Relaxed structures: amorphous SiO2/HfO2 with an oxide layer of 75% La and 25% Sc

Each slab has the added oxide between SiO2 below and HfO2 above. Learned potentials melted, quenched and relaxed it. DFT then relaxed only its middle, for up to 12 steps.

A slab (Hf24La6O108Sc2Si24), relaxed in r2SCAN:
164
Lattice="10.5 0 0 0 10.5 0 0 0 29" pbc="T T F"
O 7.487 4.775 5.118
O 4.785 4.361 5.227
O 6.222 2.207 5.39
O 2.153 3.563 5.587
O 9.976 4.324 5.551
O 9.567 6.902 5.583
Si 6.265 3.812 5.676
O 1.538 8.068 5.803
O 0.274 1.742 5.877
Si 8.825 5.439 5.88
O 6.051 10.086 5.95
O 8.296 1.01 6.043
O 9.984 9.557 5.972
Si 0.625 3.317 6.121
Si 3.409 4.463 6.11
O 2.889 5.972 6.131
O 4.306 8.141 6.207
Si 10.488 8.053 6.321
Si 6.728 1.001 6.374
Si 9.77 0.587 6.464
Si 2.859 7.511 6.571
Si 5.507 8.925 6.953
O 6.395 3.799 7.296
O 8.242 5.737 7.367
O 6.797 7.999 7.391
O 3.838 4.085 7.644
O 0.604 3.731 7.675
O 6.477 1.127 8.002
O 0.049 7.833 7.973
O 9.853 0.628 8.071
Si 7.15 6.618 8.184
O 2.609 7.785 8.155
Si 5.287 4.387 8.306
O 4.895 9.647 8.271
O 5.663 5.964 8.372
Si 6.066 10.498 9.074
Si 0.404 3.361 9.232
Si 0.227 0.636 9.418
O 1.19 1.935 9.414
O 9.278 3.19 9.489
Si 0.271 8.282 9.523
O 7.377 9.788 9.533
O 1.041 9.768 9.567
Si 2.808 7.269 9.7
O 5.244 3.864 9.83
O 7.504 6.796 9.766
O 3.549 5.878 10.092
O 1.286 7.197 10.203
O 5.139 0.272 10.435
O 0.91 4.265 10.505
O 9.563 8.45 10.493
O 3.473 8.487 10.536
O 9.683 0.96 10.664
Si 8.819 2.389 10.841
Si 4.571 4.902 10.917
O 7.351 1.968 11.24
Si 6.83 7.006 11.238
Si 4.624 9.383 11.191
O 5.918 8.411 11.366
O 5.759 5.828 11.586
La 8.219 9.732 11.64
O 9.522 3.247 12.068
O 4.116 4 12.144
Si 0.403 4.184 12.071
O 7.925 7.226 12.363
La 5.305 1.873 12.498
O 3.998 10.044 12.507
O 0.067 5.666 12.666
O 0.82 0.439 12.989
Sc 2.1 9.527 13.08
O 1.21 3.394 13.221
O 2.624 6.273 13.293
O 6.368 0.178 13.731
Si 1.096 6.474 13.654
O 0.781 8.088 13.669
Hf 0.08 1.872 14.001
O 8.593 9.495 14.063
O 8.598 1.582 14.193
La 4.562 5.426 14.203
Si 7.738 0.277 14.614
O 5.358 2.913 14.566
La 8.568 7.373 14.64
O 6.296 7.071 14.757
O 2.799 9.414 14.9
O 0.57 6.279 15.231
La 5.146 8.906 15.565
O 0.462 1.467 15.838
O 3.534 7.007 15.92
Hf 1.542 8.234 15.899
Si 4.662 2.776 16.035
O 3.933 4.245 16.126
O 3.644 1.515 16.209
O 7.333 10.49 16.152
O 10.312 9.119 16.403
O 5.702 2.501 17.301
Hf 0.064 0.384 17.441
O 8.579 7.226 17.53
O 5.754 7.568 17.535
La 10.422 5.592 17.611
Hf 3.472 5.861 17.592
O 1.675 7.115 17.621
O 2.002 9.619 17.558
O 8.373 4.437 17.688
O 1.953 4.487 17.744
O 5.11 10.106 17.79
Hf 3.33 0.629 18.001
Sc 6.918 0.758 18.006
O 5.297 5.052 18.029
O 8.971 1.456 18.121
Hf 7.018 6.036 18.198
O 1.436 1.531 18.426
Hf 8.582 3.155 19.236
Hf 5.314 3.411 19.24
O 3.619 7.318 19.165
Hf 5.315 8.572 19.215
O 3.737 2.111 19.261
Hf 1.945 3.277 19.302
Hf 8.87 8.313 19.315
Hf 1.791 8.353 19.262
O 6.868 2.086 19.529
O 0.002 7.168 19.541
O 7.165 9.792 19.501
O 10.448 9.751 19.451
O 10.485 4.03 19.59
O 7.074 7.268 19.739
O 3.445 9.804 19.747
O 3.525 4.559 19.781
O 7.069 4.596 19.79
O 1.779 3.381 21.381
O 5.282 3.378 21.38
O 8.776 3.38 21.379
O 1.783 8.631 21.386
O 5.277 8.63 21.379
O 8.778 8.629 21.382
O 1.779 0.659 21.578
O 5.277 0.658 21.578
O 8.779 0.656 21.576
O 1.78 5.909 21.576
O 5.279 5.907 21.574
O 8.78 5.908 21.576
Hf 0.028 4.796 21.863
Hf 3.529 4.795 21.862
Hf 7.028 4.795 21.863
Hf 0.029 10.046 21.867
Hf 3.528 10.044 21.867
Hf 7.027 10.045 21.864
Hf 1.779 2.132 22.966
Hf 5.278 2.132 22.967
Hf 8.778 2.133 22.964
Hf 1.781 7.38 22.968
Hf 5.279 7.381 22.964
Hf 8.779 7.381 22.967
O 0.026 3.428 23.337
O 3.53 3.427 23.338
O 7.029 3.429 23.34
O 0.028 8.677 23.342
O 3.532 8.676 23.344
O 7.026 8.678 23.339
O 0.028 0.987 23.391
O 3.527 0.985 23.393
O 7.029 0.986 23.389
O 0.03 6.236 23.39
O 3.53 6.234 23.389
O 7.029 6.236 23.388

A slab (Hf24La6O108Sc2Si24), relaxed in r2SCAN:
164
Lattice="10.5 0 0 0 10.5 0 0 0 29" pbc="T T F"
O 8.751 1.072 5.036
O 0.899 1.515 5.152
O 9.747 3.645 5.243
O 7.981 8.925 5.313
O 6.188 0.344 5.513
O 9.071 6.394 5.52
O 3.649 1.097 5.567
Si 9.928 2.061 5.623
Si 7.746 10.481 5.753
O 7.373 4.471 5.892
Si 8.949 4.845 6.025
Si 2.13 1.106 6.151
Si 8.864 7.868 6.195
O 10.311 8.581 6.274
Si 5.07 1.144 6.366
O 5.533 2.681 6.532
O 1.906 10.106 6.728
Si 6.373 3.944 7.043
O 9.815 1.931 7.252
O 2.064 2.247 7.284
O 8.029 0.079 7.359
O 5.334 5.141 7.383
Si 0.784 9.171 7.411
O 9.45 4.824 7.582
O 8.181 7.773 7.68
O 4.922 0.519 7.866
O 1.421 7.861 8.096
Si 9.256 0.728 8.191
O 7.304 3.575 8.336
O 10.433 10.126 8.423
O 3.167 4.187 8.533
Si 2.384 2.801 8.748
Si 4.35 5.271 8.652
O 3.718 6.763 8.732
Si 8.552 4.457 8.903
Si 4.144 0.481 9.254
Si 2.196 7.069 9.262
Si 8.085 7.487 9.286
O 3.484 1.911 9.539
O 2.877 9.973 9.455
O 1.291 5.786 9.635
O 8.217 5.893 9.581
O 8.85 1.201 9.655
O 1.282 3.198 9.873
O 5.227 4.824 9.932
O 6.645 7.815 10.018
O 9.342 8.165 10.058
O 9.115 3.68 10.18
O 5.244 0.078 10.352
Si 1.498 4.596 10.733
O 2.374 7.822 10.69
Si 8.779 2.23 10.923
Si 2.293 9.417 10.882
O 0.762 9.789 11.168
O 7.198 2.3 11.361
O 3.002 4.717 11.379
Si 4.607 4.901 11.422
Si 9.842 8.995 11.404
Si 6.211 7.46 11.571
O 4.975 6.438 11.837
O 8.681 9.965 11.892
Si 4.925 10.249 11.89
O 0.498 4.792 11.967
O 3.317 9.936 12.063
O 9.746 2.12 12.174
O 5.204 3.73 12.346
Sc 9.346 6.003 12.319
O 5.766 8.905 12.296
O 7.488 6.965 12.396
Si 6.196 2.455 12.612
O 10.042 7.878 12.593
O 5.306 1.04 12.775
La 7.953 9.085 13.799
La 0.225 3.221 13.918
O 6.912 2.646 14.012
O 9.166 5.109 13.976
O 2.574 2.616 14.216
O 5.494 5.367 15.058
O 6.009 10.075 15.246
O 8.682 0.228 15.274
La 3.091 0.776 15.381
La 3.606 4.383 15.397
Sc 6.772 1.54 15.672
La 7.479 5.104 15.698
O 7.375 7.849 15.931
O 1.155 9.529 15.866
O 0.854 1.801 16.039
O 1.123 4.619 16.005
O 4.825 2.342 16.099
O 8.117 2.799 16.321
Si 6.105 8.838 16.297
Hf 10.196 0.216 16.461
O 4.62 8.248 16.506
La 1.121 7.573 17.265
Hf 0.898 3.32 17.436
O 3.3 0.944 17.831
O 2.947 3.625 17.767
O 6.601 9.312 17.805
O 9.596 4.13 17.899
O 3.04 6.271 17.922
O 9.58 6.657 17.937
O 6.475 1.367 18.021
O 6.346 3.954 17.971
O 9.844 9.322 18.003
O 9.81 1.472 18.121
Hf 4.663 2.541 18.221
O 6.323 6.722 18.258
Hf 8.088 2.776 18.363
Hf 8.064 7.869 18.444
Hf 4.376 7.727 18.466
O 2.535 8.797 18.615
O 1.048 4.001 19.453
Hf 2.992 10.485 19.55
Hf 6.385 0.001 19.572
Hf 9.729 0.112 19.635
Hf 2.787 5.072 19.563
Hf 6.284 5.188 19.62
Hf 9.851 5.321 19.57
O 4.554 3.995 19.743
O 4.762 9.288 19.723
O 8.066 4.124 19.894
O 8.069 9.312 19.875
O 1.135 0.751 20.009
O 4.67 1.319 20.014
O 1.085 6.478 20.016
O 8.11 1.353 20.053
O 4.524 6.494 20.108
O 8.141 6.632 20.081
O 2.855 0.104 21.724
O 6.359 0.103 21.725
O 9.854 0.109 21.726
O 2.853 5.352 21.729
O 6.354 5.354 21.726
O 9.861 5.36 21.731
O 2.856 2.63 21.921
O 6.358 2.63 21.92
O 9.857 2.637 21.917
O 2.856 7.879 21.923
O 6.358 7.88 21.921
O 9.858 7.886 21.92
Hf 1.104 1.519 22.206
Hf 4.606 1.517 22.208
Hf 8.108 1.518 22.21
Hf 1.106 6.767 22.215
Hf 4.606 6.766 22.212
Hf 8.108 6.769 22.211
Hf 2.856 4.102 23.312
Hf 6.357 4.101 23.31
Hf 9.857 4.103 23.312
Hf 2.857 9.353 23.309
Hf 6.358 9.353 23.309
Hf 9.857 9.355 23.31
O 1.105 0.148 23.679
O 4.606 0.145 23.681
O 8.105 0.146 23.685
O 1.105 2.953 23.736
O 4.607 2.953 23.734
O 8.108 2.954 23.738
O 1.107 5.396 23.691
O 4.605 5.394 23.684
O 8.104 5.395 23.682
O 1.107 8.207 23.739
O 4.607 8.204 23.735
O 8.108 8.204 23.737

A slab (Hf24La6O108Sc2Si24), relaxed in r2SCAN:
164
Lattice="10.5 0 0 0 10.5 0 0 0 30" pbc="T T F"
O 8.5 3.417 5.223
O 6.526 1.433 5.741
Si 7.221 2.867 6.142
O 3.839 0.305 6.311
O 5.876 3.805 6.355
Si 9.366 3.855 6.612
Si 5.399 0.698 6.707
O 0.466 3.497 6.832
O 9.153 5.465 6.764
O 6.089 9.77 6.975
O 1.533 9.385 7.162
Si 2.679 0.043 7.458
O 8.234 2.994 7.495
O 3.312 3.668 7.455
O 7.688 7.738 7.553
O 1.906 1.447 7.69
Si 4.943 3.433 7.666
Si 1.785 3.06 7.757
O 5.182 1.82 7.898
Si 8.811 6.591 7.885
O 10.291 7.312 8.078
Si 6.584 8.789 8.142
Si 1.046 8.331 8.341
O 5.672 4.279 8.845
O 2.461 7.602 8.784
O 5.242 8.067 8.765
O 3.459 9.999 8.805
O 8.081 5.749 9.083
O 7.314 9.8 9.191
O 1.367 3.552 9.254
Si 3.756 8.474 9.336
O 0.505 9.265 9.555
Si 5.32 4.516 10.395
Si 2.038 4.241 10.586
O 3.658 4.602 10.554
O 6.282 5.749 10.814
Si 7.965 5.971 10.793
O 9.287 7.113 10.809
Si 7.468 9.997 10.785
O 0.891 0.915 10.882
O 1.164 5.591 10.867
O 3.749 8.376 10.938
Si 0.118 9.998 10.89
O 9.032 10.189 11.186
O 5.909 3.289 11.255
O 6.664 0.771 11.382
O 9.081 4.853 11.539
O 6.84 8.685 11.48
Si 10.258 6.028 11.554
O 1.729 3.228 11.819
O 0.738 9.116 12.098
Si 1.06 1.811 12.228
Si 6.274 2.089 12.248
Si 3.951 8.43 12.509
O 7.634 6.503 12.643
Si 6.835 7.884 12.915
O 4.845 1.907 13.035
O 0.229 6.663 13.016
O 4.192 9.914 13.047
O 10.219 1.705 13.058
O 5.18 7.556 13.098
O 2.222 1.06 13.165
O 7.404 2.402 13.344
O 2.649 7.792 13.301
Si 1.011 8.061 13.26
Si 3.79 0.871 13.589
O 7.399 8.848 14.075
La 8.782 0.532 14.364
La 7.863 4.588 14.38
O 0.612 8.849 14.62
O 2.743 4.671 14.853
O 6.387 6.155 15.098
O 3.603 0.924 15.199
O 10.384 4.368 15.181
Sc 1.661 0.14 15.266
La 4.061 6.683 15.395
Si 1.331 4.954 15.61
O 0.33 1.374 15.662
O 6.174 3.254 15.79
O 1.378 6.549 16.028
O 9.076 9.309 16.276
La 7.165 7.791 16.425
O 8.386 1.747 16.524
La 3.934 3.048 16.474
O 4.99 8.866 16.474
Hf 0.161 8.143 16.676
Sc 10.159 2.886 16.8
O 1.652 9.577 16.91
Si 7.089 2.752 17.035
O 1.587 4.057 17.013
O 8.31 4.06 17.029
O 4.492 5.336 17.13
O 9.244 6.742 17.247
O 6.22 1.222 17.467
Hf 4.984 10.161 17.964
La 8.596 0.003 18.336
O 3.326 1.046 18.281
O 0.158 1.256 18.503
O 6.497 3.45 18.538
O 6.856 6.225 18.586
O 10.484 8.95 18.636
O 6.662 9.069 18.607
O 10.267 3.796 18.738
Hf 8.809 5.375 18.716
O 3.503 3.617 18.828
O 3.438 9.079 18.823
Hf 1.722 10.312 18.898
Hf 1.709 4.804 18.965
Hf 5.087 5.151 19.042
O 0.334 6.246 19.281
O 3.105 6.178 19.337
O 8.525 1.43 20.139
O 5.281 1.249 20.181
Hf 10.342 2.425 20.244
Hf 6.861 7.798 20.238
Hf 3.544 2.206 20.255
O 8.583 6.643 20.337
Hf 10.222 7.865 20.343
Hf 6.841 2.528 20.358
Hf 3.583 7.861 20.364
O 1.744 1.208 20.459
O 5.237 6.592 20.476
O 1.56 3.82 20.703
O 8.577 3.89 20.697
O 1.63 8.868 20.683
O 8.619 9.119 20.7
O 5.164 3.835 20.768
O 5.186 9.043 20.829
O 3.384 2.659 22.406
O 6.88 2.663 22.409
O 10.386 2.667 22.405
O 3.385 7.911 22.398
O 6.885 7.915 22.402
O 10.385 7.917 22.406
O 3.384 5.185 22.594
O 6.886 5.19 22.596
O 10.384 5.194 22.603
O 3.386 10.438 22.6
O 6.887 10.442 22.595
O 10.386 10.443 22.592
Hf 1.632 4.075 22.888
Hf 5.135 4.07 22.887
Hf 8.636 4.077 22.89
Hf 1.635 9.325 22.884
Hf 5.137 9.324 22.884
Hf 8.636 9.326 22.884
Hf 3.386 1.408 23.991
Hf 6.886 1.408 23.99
Hf 10.387 1.41 23.986
Hf 3.386 6.658 23.981
Hf 6.886 6.661 23.985
Hf 10.386 6.664 23.991
O 1.634 0.26 24.413
O 5.138 0.261 24.412
O 8.636 0.26 24.412
O 1.631 2.702 24.363
O 5.131 2.703 24.366
O 8.637 2.702 24.36
O 1.637 5.513 24.414
O 5.135 5.512 24.408
O 8.633 5.513 24.419
O 1.637 7.954 24.357
O 5.135 7.953 24.356
O 8.635 7.955 24.358

A slab (Hf24La6O108Sc2Si24), relaxed in r2SCAN:
164
Lattice="10.5 0 0 0 10.5 0 0 0 29" pbc="T T F"
O 1.021 2.878 5.248
O 8.848 3.365 5.228
O 9.662 0.844 5.378
O 3.728 3.622 5.413
O 1.872 5.429 5.434
O 8.934 8.699 5.375
O 8.555 5.945 5.457
O 5.6 1.878 5.716
O 6.349 4.383 5.709
Si 10.038 2.383 5.767
Si 2.183 3.877 5.843
Si 7.954 4.515 5.974
O 3.03 7.819 6.062
Si 8.817 10.15 6.11
Si 5.149 3.364 6.161
Si 9.135 7.288 6.176
O 4.617 9.996 6.23
O 7.244 10.468 6.226
Si 1.817 6.752 6.39
O 0.26 7.228 6.354
Si 5.798 0.552 6.606
Si 4.233 8.568 6.897
O 5.679 7.827 7.092
O 10.024 2.492 7.395
O 2.139 3.711 7.464
O 8.223 7.359 7.535
O 8.171 4.303 7.589
O 9.385 9.998 7.611
O 4.959 3.397 7.789
O 2.187 6.271 7.901
O 5.723 0.973 8.188
Si 9.48 3.697 8.337
Si 6.803 7.678 8.261
O 0.044 4.913 8.44
O 3.749 8.803 8.411
O 1.15 9.013 8.408
Si 1.66 4.864 8.496
Si 5.615 2.411 8.899
Si 10.202 9.527 8.892
O 6.403 6.228 9.166
Si 2.475 9.302 9.294
O 6.867 8.787 9.41
O 6.672 3.461 9.512
O 2.747 0.413 9.559
O 9.375 8.448 9.786
O 10.425 0.254 9.949
O 9.206 3.33 9.86
O 2.364 4.641 9.888
Si 6.299 4.918 10.12
O 4.996 1.859 10.267
Si 8.024 8.905 10.6
Si 3.585 1.19 10.694
O 2.203 8.522 10.699
O 4.82 4.722 10.918
Si 3.243 4.184 11.141
O 7.967 10.391 11.204
O 2.988 2.572 11.304
O 7.485 4.976 11.323
Si 8.881 3.921 11.35
O 4.066 0.039 11.702
O 4.967 7.802 11.73
O 10.172 4.791 11.819
Hf 9.934 0.74 11.882
O 7.912 7.889 11.865
O 8.566 2.572 12.141
Si 1.539 8.378 12.203
O 2.472 4.804 12.411
Si 4.351 9.1 12.427
O 0.311 9.375 12.503
Sc 6.469 6.83 12.602
O 0.977 6.902 12.599
O 0.883 1.712 12.668
Si 0.921 5.275 12.788
La 6.535 1.178 12.916
O 2.894 8.681 13.123
O 5.412 9.575 13.553
O 8.921 0.444 13.687
O 4.584 1.971 13.996
O 0.672 4.685 14.241
La 8.904 8.564 14.322
La 2.17 2.001 14.422
O 6.942 7.268 14.382
O 7.088 2.192 14.925
Hf 8.929 1.346 15.548
O 3.5 3.84 15.516
O 4.535 6.357 15.485
La 4.303 8.704 15.473
O 2.872 10.481 15.543
O 9.433 6.73 15.645
Hf 5.324 2.722 15.729
O 7.803 10.133 15.889
O 9.61 3.223 15.958
O 0.3 0.641 16.112
Hf 10.37 5.058 16.125
Si 3.432 5.353 16.075
O 1.96 6.118 16.092
O 6.285 4.273 16.608
La 6.99 6.664 16.809
Hf 1.825 10.341 17.248
O 5.613 8.857 17.334
O 5.265 1.612 17.366
O 8.242 1.546 17.624
O 8.608 5.11 17.643
O 3.624 5.23 17.713
O 2.89 8.46 17.659
O 8.22 8.504 17.837
Hf 7.176 10.201 17.905
Hf 7.546 3.425 18.013
O 0.735 4.895 18.005
O 2.398 1.492 18.072
Hf 2.02 6.59 18.193
O 0.373 9.88 18.582
O 5.644 6.779 18.978
Hf 4.192 1.513 19.206
La 10.303 1.574 19.171
O 0.432 7.142 19.16
Hf 4.559 8.616 19.187
O 6.048 3.559 19.28
Hf 9.504 8.553 19.347
O 5.695 10.356 19.339
Hf 4.721 5.03 19.422
Sc 9.726 5.353 19.369
O 8.819 3.41 19.66
O 8.489 10.351 19.718
O 3.428 3.331 19.828
O 3.221 6.782 19.803
O 3.247 10.254 19.777
O 8.481 6.826 19.87
O 4.475 1.591 21.446
O 9.722 1.588 21.427
O 4.472 5.089 21.445
O 9.722 5.083 21.43
O 4.475 8.585 21.445
O 9.722 8.588 21.428
O 1.946 1.587 21.633
O 7.193 1.584 21.63
O 1.948 5.083 21.636
O 7.193 5.085 21.624
O 1.949 8.588 21.635
O 7.194 8.584 21.621
Hf 3.064 3.335 21.931
Hf 8.311 3.335 21.908
Hf 3.065 6.836 21.929
Hf 8.313 6.834 21.908
Hf 3.063 10.338 21.928
Hf 8.311 10.334 21.907
Hf 0.47 1.584 23.016
Hf 5.729 1.583 23.028
Hf 0.474 5.082 23.018
Hf 5.73 5.084 23.025
Hf 0.474 8.585 23.016
Hf 5.731 8.582 23.023
O 4.435 3.339 23.405
O 6.878 3.336 23.441
O 9.68 3.334 23.383
O 1.62 6.835 23.445
O 4.434 6.836 23.405
O 6.878 6.835 23.439
O 9.681 6.836 23.383
O 1.619 10.335 23.449
O 4.434 10.338 23.4
O 6.877 10.329 23.442
O 9.678 10.34 23.382
O 1.622 3.332 23.453

A slab (Hf24La6O108Sc2Si24), relaxed in r2SCAN:
164
Lattice="10.5 0 0 0 10.5 0 0 0 30" pbc="T T F"
O 0.058 4.29 5.462
O 0.013 8.662 5.454
O 8.322 10.027 5.532
O 9.067 2.102 5.57
O 1.52 6.485 5.704
O 8.272 7.332 5.727
O 2.605 4.09 5.827
O 2.578 8.879 5.793
O 6.614 1.457 5.851
O 8.034 4.657 5.924
Si 9.26 3.594 6.131
Si 9.034 8.709 6.103
Si 8.101 0.973 6.206
Si 1.323 4.971 6.201
Si 1.286 8.006 6.182
O 4.821 10.1 6.217
O 4.25 2.17 6.311
O 4.728 7.453 6.348
O 4.949 4.838 6.649
Si 3.943 8.838 6.644
Si 5.319 1.043 6.707
Si 3.852 3.66 6.739
Si 8.076 6.075 6.731
Si 5.199 6.271 7.354
O 6.773 6.34 7.615
O 9.481 3.463 7.748
O 9.126 8.83 7.728
O 8.233 0.871 7.829
O 1.112 4.947 7.829
O 9.29 6.03 7.812
O 1.049 8.034 7.794
O 3.565 8.89 8.223
O 5.707 0.946 8.297
O 3.523 3.583 8.299
Si 10.117 4.784 8.452
Si 10.39 8.672 8.73
O 4.507 6.543 8.801
Si 7.152 0.854 9.048
O 1.491 1.993 9.076
Si 3.646 7.746 9.418
O 0.271 10.128 9.361
Si 2.681 3.108 9.594
O 9.993 7.678 9.937
O 9.94 4.941 10.015
O 2.331 7.046 10.048
Si 1.024 0.831 10.158
O 2.175 4.403 10.448
O 7.471 0.657 10.507
O 3.76 2.289 10.528
O 4.549 8.338 10.582
O 2.337 0.2 10.892
Si 9.82 6.349 10.851
Si 2.203 5.874 11.223
O 0.235 1.589 11.332
Si 3.55 1.06 11.567
O 8.4 6.366 11.58
O 4.784 0 11.78
O 0.644 6.247 11.841
Si 4.402 8.894 12.084
O 3.224 6.025 12.402
Si 10.298 2.187 12.81
O 8.748 1.684 12.949
O 3.02 8.776 12.861
La 7.146 0.073 12.966
O 10.178 3.79 12.964
O 5.586 8.225 12.981
O 3.262 1.597 13.059
Hf 7.391 6.99 13.18
O 5.89 2.085 13.489
O 8.259 8.634 13.516
O 6.09 5.332 13.632
La 7.936 3.711 13.759
O 0.572 1.55 14.079
Sc 0.216 6.295 14.104
Si 4.424 2.08 14.156
Sc 3.506 7.12 14.182
O 8.682 6.046 14.369
O 4.081 3.634 14.516
O 0.213 8.14 14.617
La 1.636 9.981 14.736
Si 5.255 4.707 14.889
O 1.973 6.184 14.994
O 6.942 10.291 15.212
O 4.233 1.078 15.42
O 3.602 8.742 15.475
O 4.46 5.904 15.561
O 6.331 3.889 15.803
O 8.759 3.268 15.945
O 1.188 3.768 15.994
La 8.787 8.742 16.099
Hf 5.322 9.651 16.082
O 10.069 0.092 16.198
Hf 0.055 2.218 16.154
O 1.747 1.07 16.646
Hf 2.635 5.009 16.593
O 6.358 8.023 16.592
Si 7.515 3.661 16.97
O 3.618 3.428 17.391
Hf 3.524 1.446 17.553
O 5.068 0.136 17.735
O 7.607 5.073 17.732
O 7.287 2.4 17.935
O 0.012 8.573 17.919
O 1.362 5.63 17.991
O 3.961 6.029 18.075
O 10.22 1.962 18.184
Hf 0.468 0.032 18.278
Hf 5.73 7.084 18.322
O 2.527 10.346 18.657
La 2.22 7.81 18.961
O 4.539 8.429 19.027
O 8.958 10.419 19.028
O 7.704 7.557 19.051
O 4.124 1.783 19.493
Hf 8.461 1.918 19.517
O 9.359 3.865 19.586
La 4.246 4.198 19.661
Hf 0.606 4.892 19.684
Hf 8.015 5.476 19.781
O 6.024 5.81 19.826
O 9.909 6.57 19.879
Hf 9.267 8.569 19.915
Hf 4.546 10.304 19.854
O 1.972 3.547 20.312
O 0.648 9.47 20.266
O 7.027 3.444 20.417
O 6.377 10.352 20.358
O 2.044 6.238 20.624
O 8.343 1.07 21.448
O 3.47 9.502 21.486
O 0.436 1.376 21.697
O 0.122 4.702 21.826
O 8.332 5.722 21.866
O 8.504 8.553 21.922
O 4.915 4.936 21.983
O 5.819 8.311 22.064
Hf 1.422 3.105 22.228
Hf 6.407 3.418 22.249
Hf 6.849 10.156 22.331
Hf 1.708 10.26 22.264
O 5.712 1.496 22.404
Hf 1.314 6.367 22.486
O 0.856 8.336 22.6
O 2.735 1.656 22.755
Hf 6.986 6.84 23.011
Hf 9.406 1.341 23.174
O 2.35 4.562 23.235
O 8.04 2.837 23.296
Hf 9.195 4.649 23.391
Hf 4.194 8.476 23.467
Hf 9.579 8.62 23.633
O 6.917 4.912 23.698
O 2.898 6.89 23.693
Hf 4.321 1.247 23.837
O 0.002 3.03 23.817
Hf 4.205 5.149 23.798
O 8.229 10.298 23.84
O 0.227 10.392 23.785
O 10.278 6.309 23.877
O 2.999 10.039 23.997
O 5.513 10.057 23.957
O 5.283 6.862 24.23
O 4.652 3.197 24.312
O 8.045 7.598 24.404

A slab (Hf24La6O108Sc2Si24), relaxed in r2SCAN:
164
Lattice="10.5 0 0 0 10.5 0 0 0 29" pbc="T T F"
O 4.976 3.59 5.162
O 7.311 4.863 5.214
O 5.118 6.359 5.223
O 6.064 8.851 5.275
O 5.819 0.955 5.364
O 8.28 0.032 5.495
O 0.345 1.408 5.541
O 8.697 2.614 5.468
O 3.318 1.573 5.641
Si 5.746 4.946 5.679
Si 4.845 2.131 5.914
O 3.46 8.271 5.878
Si 6.719 10.214 5.899
Si 9.296 1.217 6.045
Si 8.514 4.124 6.026
O 9.864 5.05 5.972
Si 5.002 7.804 5.952
Si 1.825 1.175 6.219
O 1.703 10.051 6.224
O 1.164 7.209 6.429
Si 2.095 8.552 6.704
Si 0.31 5.913 7.003
O 5.679 4.941 7.311
O 5.481 2.404 7.424
O 1.847 2.175 7.507
O 7.958 3.794 7.523
O 6.62 9.999 7.537
O 5.318 7.782 7.552
O 9.252 0.925 7.674
O 1.253 4.799 7.736
Si 6.4 3.652 7.995
O 9.771 6.56 8.029
O 2.117 8.838 8.303
Si 1.799 3.466 8.485
Si 5.643 9.071 8.486
O 8.858 8.914 8.703
O 4.357 10.012 8.804
Si 9.322 10.495 9.018
O 3.136 3.901 9.319
Si 9.402 7.486 9.277
O 6.4 3.876 9.574
O 0.376 10.322 9.578
O 0.843 2.852 9.69
Si 1.307 8.986 9.662
O 6.402 8.548 9.779
O 5.281 1.66 9.996
O 0.303 7.774 10.049
O 8.493 0.785 10.197
Si 4.362 0.37 10.252
O 8.427 6.709 10.282
Si 5.789 2.977 10.74
O 2.532 8.712 10.696
O 3.006 0.787 10.919
Si 3.121 4.284 10.895
O 2.858 5.88 11.079
Si 0.697 2.596 11.319
Si 5.899 8.537 11.309
O 9.568 2.913 11.486
O 4.571 3.791 11.52
Si 3.109 7.428 11.511
O 4.718 7.467 11.468
O 5.249 10.04 11.485
Si 8.434 1.728 11.561
O 6.964 2.511 11.753
O 1.892 3.691 11.803
Si 7.99 6.615 11.832
O 7.027 5.371 12.148
O 7.174 8.047 12.184
O 0.817 1.377 12.38
O 9.307 6.49 12.764
O 8.503 0.858 12.907
O 2.463 7.7 12.927
La 2.753 10.316 13.127
Hf 6.48 4.62 13.92
La 2.549 5.648 13.992
O 4.685 9.175 14.145
La 6.312 0.309 14.294
Sc 10.105 1.193 14.303
O 4.125 1.324 14.348
O 4.998 5.813 14.437
Si 9.376 6.217 14.377
O 6.589 2.858 14.786
O 8.059 5.348 14.825
O 0.249 5.455 14.802
O 1.486 0.682 14.979
O 9.373 7.664 15.036
O 2.421 3.726 15.345
O 9.867 2.838 15.35
Sc 4.863 7.659 15.411
O 8.706 0.227 15.505
O 2.66 7.258 15.637
Hf 2.935 1.886 15.837
O 6.646 8.797 15.95
Hf 0.579 4.023 16.334
Hf 8.666 8.942 16.296
La 7.789 2.942 16.837
O 4.26 2.042 17.345
O 1.417 2.394 17.331
O 4.564 7.048 17.383
Hf 1.941 7.626 17.447
O 9.547 4.471 17.542
O 0.052 8.391 17.588
O 6.421 4.618 17.794
O 1.422 5.491 17.91
O 2.824 9.403 17.865
O 8.074 8.521 18.108
O 9.558 1.326 18.437
O 6.687 1.342 18.521
La 5.908 8.489 18.559
La 3.883 5.408 18.964
Hf 0.94 1.603 19.068
Hf 4.78 1.663 19.196
Hf 10.233 5.107 19.333
O 2.825 1.05 19.444
O 8.533 6.348 19.352
O 2.852 7.454 19.401
Hf 7.088 5.002 19.547
Hf 9.516 8.434 19.482
O 8.354 3.486 19.734
Hf 8.203 1.356 19.827
Hf 2.864 9.433 19.837
O 4.947 10.191 19.915
O 0.637 3.344 20.003
O 5.405 3.412 20.026
O 5.71 6.557 19.999
O 0.742 10.075 19.973
O 0.335 6.899 20.059
O 8.251 9.951 20.111
O 4.255 1.532 21.661
O 9.506 1.528 21.66
O 4.257 5.025 21.656
O 9.504 5.03 21.656
O 4.255 8.541 21.653
O 9.503 8.54 21.652
O 6.78 1.527 21.85
O 1.528 8.532 21.85
O 1.53 1.53 21.86
O 1.527 5.027 21.853
O 6.779 5.023 21.857
O 6.777 8.527 21.853
Hf 0.414 3.277 22.148
Hf 5.662 3.274 22.147
Hf 0.415 6.78 22.14
Hf 5.668 6.775 22.143
Hf 0.412 10.28 22.145
Hf 5.662 10.277 22.142
Hf 2.998 1.528 23.247
Hf 8.245 1.524 23.242
Hf 3 5.027 23.239
Hf 8.25 5.024 23.241
Hf 2.999 8.532 23.237
Hf 8.25 8.529 23.239
O 4.29 3.279 23.619
O 9.537 3.279 23.616
O 4.292 6.781 23.609
O 9.542 6.781 23.609
O 4.288 10.28 23.615
O 9.537 10.277 23.617
O 1.849 3.281 23.674
O 7.098 3.273 23.672
O 1.853 6.78 23.662
O 7.103 6.775 23.668
O 1.846 10.277 23.671
O 7.095 10.277 23.668
